Relaxed crystal structures

Sc2SnTe (Cmcm), relaxed in r2SCAN+rVV10:
{"group": "Cmcm", "cell": {"a": 4.132, "b": 22.713, "c": 4.146}, "sites": [["Sc", "4c", 0, 0.0622, 0.25], ["Sc", "4c", 0, 0.3263, 0.25], ["Sn", "4c", 0, 0.4518, 0.25], ["Te", "4c", 0, 0.1914, 0.25]]}
